Relaxed structures from a DFT study of an O vacancy near the interface of monoclinic ZrO2(001) on amorphous SiO2

They can include metastable forms and reference structures, such as a clean host or a free molecule. Learned potentials proposed many of the starting structures, and made any amorphous part.

A periodic cell (O355Si78Zr100, charge +2), relaxed in HSE06:
533
Lattice="11.6852 11.6515 0 -11.4247 11.6515 0 0 0 26.6745" pbc="T T T"
O 0.535 4.126 0.095
O 2.891 8.705 0.142
O -3.551 8.889 0.11
O 8.025 8.909 0.123
O -8.059 11.433 0.099
O 3.482 11.416 0.112
O 0.66 15.768 0.101
O 3.032 20.358 0.131
O -0.94 1.846 0.157
O 1.158 6.815 0.227
O -0.829 13.486 0.153
O 1.316 18.462 0.236
O -5.172 15.849 0.357
O 6.374 15.827 0.352
O -1.836 5.366 0.544
O 0.595 9.391 0.532
O -8.612 13.965 0.536
O 2.926 13.951 0.534
O -1.692 17.022 0.549
O 0.736 21.043 0.54
O -3.906 11.925 0.644
Zr -5.793 11.49 0.671
Zr 5.762 11.499 0.703
O 7.652 11.927 0.664
O -6.094 7.082 0.821
O 5.457 7.096 0.839
Zr -1.473 9.08 0.997
Zr 3.673 18.475 1.024
Zr -1.329 20.738 1.015
Zr 3.538 6.835 1.062
Zr 0.817 2.259 1.281
Zr -3.715 4.517 1.288
Zr 0.931 13.905 1.278
Zr -3.575 16.17 1.294
Zr -2.233 12.444 1.44
Zr 9.333 12.451 1.448
Zr -6.626 14.875 1.43
Zr 4.919 14.87 1.425
Zr 0.136 5.645 1.617
Zr -9.11 10.192 1.585
Zr 2.437 10.189 1.59
Zr 0.272 17.291 1.625
Zr -4.691 8.051 1.691
Zr 6.872 8.053 1.699
O 3.691 4.926 1.821
O -10.197 11.984 1.823
O 1.348 11.979 1.823
O 3.811 16.574 1.809
O -5.64 9.817 1.904
O 5.927 9.818 1.92
O -3.033 14.358 1.859
O 8.527 14.363 1.861
O -0.823 7.421 2.045
O -0.684 19.074 2.05
O -1.357 10.79 2.428
O 10.206 10.793 2.439
O -5.913 13.128 2.388
O 5.642 13.125 2.389
O -3.758 6.22 2.495
O -3.623 17.875 2.497
O 0.92 3.827 2.587
O -8.242 8.453 2.612
O 3.317 8.459 2.623
O 1.046 15.471 2.587
O -2.86 8.734 2.742
O -0.622 1.762 2.792
O 1.756 6.331 2.82
O 8.704 8.736 2.752
O -7.652 11.054 2.82
O 3.908 11.054 2.821
O -0.501 13.411 2.789
O 1.879 17.976 2.831
O -5.053 15.695 2.876
O 6.496 15.692 2.873
O -1.141 5.169 3.259
O 1.258 9.825 3.301
O -3.23 12.216 3.318
O 8.334 12.221 3.326
O -7.864 14.523 3.267
O 3.692 14.521 3.263
O -1.011 16.819 3.26
O 1.394 21.48 3.298
O -5.62 7.653 3.527
O 5.944 7.656 3.536
Zr 2.662 4.655 3.744
Zr -1.976 7.038 3.747
Zr -11.193 11.662 3.704
Zr 0.356 11.66 3.701
Zr -4.212 13.967 3.74
Zr 7.345 13.971 3.744
Zr 2.791 16.304 3.743
Zr -6.667 9.435 3.784
Zr 4.895 9.438 3.793
Zr -1.842 18.69 3.753
Zr -2.812 10.393 4.12
Zr 8.748 10.398 4.129
Zr -7.416 12.72 4.056
Zr 4.137 12.721 4.058
Zr -0.601 3.395 4.197
Zr -5.182 5.747 4.203
Zr 1.796 8.013 4.167
Zr -0.473 15.043 4.195
Zr -5.048 17.399 4.207
Zr 1.926 19.665 4.161
O 4.375 5.428 4.526
O -4.83 10.111 4.498
O 6.73 10.115 4.508
O -9.461 12.437 4.464
O 2.092 12.436 4.46
O 4.502 17.075 4.524
O -2.613 3.062 4.557
O -0.222 7.612 4.605
O -2.484 14.711 4.554
O -0.092 19.266 4.609
O -0.933 10.654 5.074
O 10.627 10.657 5.083
O -5.527 12.989 5.067
O 6.028 12.991 5.07
O 1.44 15.324 5.146
O 1.312 3.674 5.15
O -3.28 5.989 5.153
O -7.889 8.328 5.196
O 3.671 8.328 5.202
O -3.148 17.642 5.154
O -0.291 1.481 5.393
O 2.104 6.123 5.447
O -2.504 8.448 5.411
O -7.117 10.805 5.39
O 4.443 10.807 5.397
O -0.163 13.13 5.386
O -4.746 15.455 5.438
O 6.808 15.456 5.434
O 2.233 17.773 5.449
O -2.371 20.103 5.419
O 1.379 9.061 5.95
O -7.801 13.726 5.945
O 3.752 13.73 5.94
O 1.508 20.714 5.949
O -0.972 4.438 5.996
O -3.203 11.408 5.956
O 8.356 11.413 5.964
O -0.843 16.085 5.995
O -5.549 6.657 6.088
O 6.009 6.657 6.096
Zr 1.616 1.748 6.339
Zr -5.208 11.049 6.336
Zr 6.351 11.053 6.344
Zr 1.744 13.4 6.334
Zr -3.001 4.092 6.394
Zr 3.969 6.408 6.423
Zr -0.603 8.685 6.385
Zr -2.87 15.74 6.392
Zr 4.097 18.059 6.421
Zr -0.471 20.341 6.391
Zr -1.442 12.072 6.737
Zr 10.118 12.078 6.745
Zr 0.784 5.107 6.823
Zr -3.79 7.408 6.821
Zr -8.417 9.737 6.779
Zr 3.142 9.736 6.783
Zr -6.066 14.424 6.75
Zr 5.487 14.428 6.75
Zr 0.912 16.759 6.818
Zr -3.659 19.064 6.825
O -4.765 9.2 7.147
O -9.376 11.544 7.101
O 2.183 11.545 7.096
O 4.414 4.572 7.19
O 6.793 9.205 7.155
O -2.362 13.912 7.183
O 9.194 13.918 7.188
O 4.541 16.226 7.193
O -0.13 6.913 7.281
O -0.008 18.563 7.278
O -0.594 10.373 7.673
O -5.178 12.72 7.691
O 6.378 12.726 7.7
O -0.464 22.028 7.687
O 1.662 3.395 7.769
O -2.922 5.715 7.814
O -7.531 8.034 7.805
O 4.034 8.037 7.811
O 1.783 15.047 7.76
O -2.793 17.367 7.81
O 0.127 1.294 8.012
O -6.71 10.6 7.977
O 4.848 10.603 7.989
O 0.252 12.944 8.001
O -4.326 15.302 8.041
O 7.223 15.307 8.035
O 2.487 5.964 8.078
O -2.105 8.252 8.08
O 2.608 17.614 8.08
O -1.975 19.911 8.09
O 2.02 9.377 8.54
O 2.146 21.03 8.543
O -2.536 11.738 8.555
O 9.015 11.744 8.559
O -7.112 14.104 8.595
O 4.428 14.101 8.584
O -0.315 4.746 8.667
O -4.849 7.091 8.721
O 6.722 7.1 8.732
O -0.191 16.4 8.666
Zr -10.442 11.207 8.936
Zr 1.109 11.206 8.923
Zr -3.438 13.543 8.944
Zr 8.117 13.552 8.945
Zr 3.353 4.244 9.017
Zr -5.837 8.88 8.982
Zr 5.728 8.886 8.995
Zr 3.469 15.894 9.019
Zr -1.228 6.572 9.117
Zr -1.106 18.22 9.114
Zr -6.682 12.254 9.322
Zr 4.869 12.262 9.325
Zr 0.173 2.926 9.423
Zr -2.101 9.922 9.378
Zr 9.453 9.937 9.385
Zr 0.283 14.575 9.414
Zr -4.401 5.26 9.465
Zr 2.516 7.627 9.48
Zr -4.26 16.906 9.459
Zr 2.632 19.275 9.481
O -8.685 11.89 9.734
O 2.869 11.882 9.735
O -4.091 9.592 9.775
O 7.466 9.615 9.787
O -1.826 2.453 9.934
O -1.709 14.107 9.934
O -6.273 16.596 9.9
O 5.269 16.583 9.91
O 0.546 7.174 9.959
O 0.653 18.838 9.957
O -0.222 10.217 10.229
O -4.784 12.501 10.283
O 6.763 12.512 10.301
O -0.096 21.87 10.252
O 2.041 3.196 10.375
O -7.126 7.8 10.431
O 4.444 7.805 10.435
O 2.141 14.855 10.361
O -2.413 17.083 10.449
O -2.542 5.433 10.451
O 0.49 0.989 10.623
O -6.356 10.293 10.56
O 5.205 10.307 10.584
O 0.612 12.639 10.604
O -4.016 14.969 10.583
O 7.538 14.972 10.562
O 2.864 5.631 10.669
O 2.978 17.277 10.672
O -1.765 7.954 10.795
O -1.658 19.615 10.808
O 2.13 8.935 11.146
O -7.054 13.25 11.139
O 4.484 13.291 11.124
O 2.239 20.578 11.146
O -2.511 11.022 11.18
O 9.044 11.064 11.189
O -0.205 3.926 11.299
O -0.104 15.57 11.305
Zr -2.253 3.686 11.616
Zr 4.753 5.978 11.647
O -4.812 6.188 11.578
Zr -4.428 10.52 11.65
Zr -9.069 12.858 11.599
Zr 2.469 12.857 11.584
Zr -2.143 15.319 11.643
O -4.67 17.856 11.576
Zr 7.13 10.559 11.659
Zr 4.871 17.625 11.657
Zr 0.23 19.996 11.75
Zr 0.116 8.314 11.755
Zr -5.226 13.854 11.822
Zr 6.309 13.892 11.814
Zr -7.693 9.543 11.928
Zr 3.863 9.558 11.94
Zr -0.715 11.616 11.865
Zr 10.84 11.638 11.893
Zr 1.592 4.618 12.08
Zr 1.677 16.276 12.073
O -3.947 8.824 12.437
O 7.609 8.854 12.435
O -8.509 11.225 12.415
O 3.085 11.255 12.428
Zr -2.96 18.765 12.415
Zr -3.078 7.087 12.452
O -6.364 15.505 12.498
O 5.164 15.531 12.537
O 1.483 6.94 12.603
O 1.565 18.572 12.574
O -0.439 9.914 12.742
O -1.707 13.291 12.846
O -0.342 21.585 12.764
O 2.606 2.908 12.948
O -4.158 12.315 12.91
O 9.845 13.316 12.883
O 2.692 14.557 12.91
O -7.583 7.788 13.049
O 7.384 12.364 12.952
O 4.017 7.816 13.066
O -6.068 10.586 13.124
O -3.727 14.715 13.102
O 7.812 14.773 13.061
O -2.039 16.683 13.146
O -2.099 4.969 13.155
O 5.538 10.623 13.175
O -10.723 12.289 13.247
O 0.817 12.252 13.218
O 3.334 5.468 13.287
O -0.982 7.119 13.257
O 3.41 17.096 13.293
O -0.901 18.819 13.282
Si 2.741 6.949 13.609
Si -7.336 14.762 13.58
Si 4.156 14.773 13.574
Si 2.821 18.58 13.59
O 0.502 4.836 13.691
O -6.597 13.24 13.711
Si -3.1 13.33 13.673
O 4.951 13.276 13.685
Si 8.437 13.41 13.665
O 0.562 16.499 13.694
Si -0.86 5.624 13.986
Si -0.783 17.313 13.978
O 1.619 9.851 14.314
Si -6.342 11.667 14.289
Si 5.209 11.732 14.294
O 1.715 21.517 14.311
O -3.423 6.981 14.44
Si -10.697 11.348 14.541
Si 0.812 11.299 14.507
O -3.436 18.72 14.468
O -7.26 15.357 15.046
O 2.316 7.427 15.107
O -0.681 11.018 15.117
O 3.977 11.171 15.14
O 4.076 15.243 15.075
O 2.352 19.054 15.07
O -7.565 11.149 15.177
O 10.904 11.124 15.165
O -3.136 13.247 15.298
O 8.341 13.432 15.304
O -5.182 11.761 15.4
O 6.282 11.945 15.516
O -1.019 5.411 15.593
Si 1.658 8.829 15.582
O 9.108 9.205 15.586
O -0.99 17.165 15.588
Si 1.743 20.467 15.557
O -2.458 9.088 15.701
O -9.878 11.94 15.829
O 1.621 11.962 15.777
Si -3.109 19.471 15.808
Si -3.26 7.673 15.87
O 0.137 8.707 16.086
Si -1.081 9.797 16.112
O 0.217 20.403 16.084
Si -0.948 21.527 16.089
Si 7.034 13.162 16.227
Si 2.916 11.17 16.331
Si -4.416 12.875 16.258
Si -8.612 11.078 16.379
O -4.709 7.918 16.525
O -5.35 14.192 16.493
O 6.116 14.451 16.549
Si -6.748 14.986 16.51
Si 4.693 15.28 16.539
O 6.899 8.381 16.578
O -9.022 9.533 16.677
O 2.574 9.61 16.694
O 4.833 16.835 16.901
O -2.47 18.595 17.046
Si -1.236 5.831 17.131
O -2.5 6.822 17.054
Si -1.179 17.574 17.129
O -7.961 14.221 17.216
O -6.586 16.405 17.254
O 4.587 7.28 17.389
O 3.596 14.581 17.484
O -1.201 10.396 17.591
O 10.206 10.385 17.601
O 3.507 11.921 17.631
O 0.085 6.596 17.683
O -6.95 7.743 17.721
Si 6.007 7.84 17.714
O -4.079 12.275 17.715
O 7.486 12.571 17.732
O 0.141 18.331 17.677
O -8.092 11.689 17.77
Si -5.433 8.327 17.89
Si 4.267 17.869 18.019
Si 4.08 5.858 18.11
O -5.202 9.909 18.061
O 2.509 5.859 18.232
O -1.396 16.37 18.232
O 2.669 17.77 18.159
O -1.439 4.634 18.256
Si -8.342 13.17 18.361
Si 3.152 13.323 18.367
O 1.594 13.353 18.733
O 1.546 1.731 18.766
Si -4.423 11.108 18.811
Si 1.245 18.102 18.833
Si 1.115 6.393 18.89
Si 7.372 11.737 19.047
O 6.428 7.826 19.235
Si -1.391 10.651 19.157
Si 10.267 10.724 19.151
O -4.896 7.65 19.274
O 11.036 12.077 19.445
O 4.99 17.369 19.373
O 4.79 5.834 19.545
O -2.988 10.707 19.468
O -0.632 12.026 19.536
O 8.646 10.998 19.567
O -7.359 13.394 19.604
O 1.369 7.765 19.685
O 4.112 13.394 19.663
Si -0.692 16.057 19.699
O 0.702 16.884 19.748
O 1.391 19.433 19.721
Si -0.812 4.382 19.759
O 6.005 11.527 19.788
Si 0.45 1.512 19.925
O 0.539 5.268 19.885
Si 0.479 13.13 19.896
O -0.671 9.459 19.993
O -5.465 11.56 19.959
O -0.338 14.517 20.014
O -0.569 21.177 20.032
O -0.408 2.856 20.075
Si -5.462 6.417 20.144
Si 6.025 6.553 20.27
O -4.256 5.379 20.376
O -4.086 17.309 20.366
O -9.709 10.204 20.519
O 1.861 10.189 20.488
Si 0.767 8.979 20.561
Si 0.882 20.658 20.604
Si -6.556 12.496 20.683
Si 4.918 12.488 20.692
O -1.817 4.804 20.945
O -1.674 16.551 20.892
O 1.326 12.644 21.22
O -10.214 12.643 21.267
O 3.831 11.634 21.53
O -7.712 11.685 21.522
O 6.008 13.387 21.451
O -5.659 13.524 21.524
Si -3.266 4.993 21.595
O -6.085 6.822 21.589
Si -9.302 11.328 21.636
Si 2.202 11.319 21.61
Si -3.111 16.756 21.567
O 5.466 7.006 21.7
O 0.612 8.557 22.118
O -3.708 15.341 22.125
O 5.343 15.85 22.096
O -6.182 16.023 22.091
O 7.868 15.218 22.209
O 0.7 20.239 22.151
Si 6.364 14.646 22.43
Si -5.205 14.764 22.421
O -3.262 6.191 22.701
Si 5.184 17.364 22.691
O -3.109 17.918 22.71
Si 5.056 5.832 22.774
O -9.756 10.693 23.076
O 1.763 10.695 23.051
O 3.699 17.498 23.242
O 3.566 5.944 23.297
Si 0.79 9.422 23.48
Si 0.934 21.097 23.508
O -5.497 5.858 23.946
O 6.145 14.026 23.906
O -5.367 14.2 23.932
Si -4.101 6.642 24.039
O -0.641 9.924 24.002
O -5.345 17.594 24.005
O -0.492 21.608 24.038
Si -3.932 18.35 24.064
O -4.367 8.209 24.302
O 7.231 8.265 24.307
O -1.208 12.347 24.433
O 10.359 12.373 24.444
O -0.224 3.009 24.521
O 1.724 4.689 24.46
O -3.153 10.438 24.541
O -0.112 14.647 24.529
O 1.869 16.289 24.472
O 8.413 10.489 24.565
Si 3.216 5.206 24.712
O 1.375 8.513 24.677
O -7.865 13.123 24.67
O 3.655 13.08 24.677
Si 3.368 16.813 24.683
O 1.506 20.158 24.685
O -0.736 5.54 24.841
O -0.58 17.193 24.848
Si -1.64 10.839 24.871
Si 9.931 10.872 24.899
Si -6.59 14.121 24.976
Si 4.941 14.059 24.974
O 4.333 15.543 25.003
O -7.244 15.589 25.02
Si 0.335 4.387 25.163
Si 0.471 16.018 25.166
Si -0.35 1.632 25.312
O -3.301 6.071 25.325
Si -4.181 9.461 25.342
Si -0.242 13.261 25.308
O -3.14 17.754 25.334
Si 7.393 9.503 25.368
O -10.269 12.738 25.743
Si -1.777 6.263 25.843
O -5.499 10.281 25.762
O 6.062 10.298 25.779
O 1.261 12.715 25.75
O 3.438 6.218 25.889
O 3.588 17.84 25.852
Si -1.614 17.924 25.852
O -1.336 7.776 26.08
Si 2.892 12.739 26.073
Si -8.635 12.765 26.061
O -1.174 19.437 26.09
Si 1.395 8.297 26.282
Si 1.53 19.947 26.287
O -6.145 13.521 26.427
O 5.393 13.492 26.434
O -1.502 10.825 26.488
O 10.067 10.848 26.513
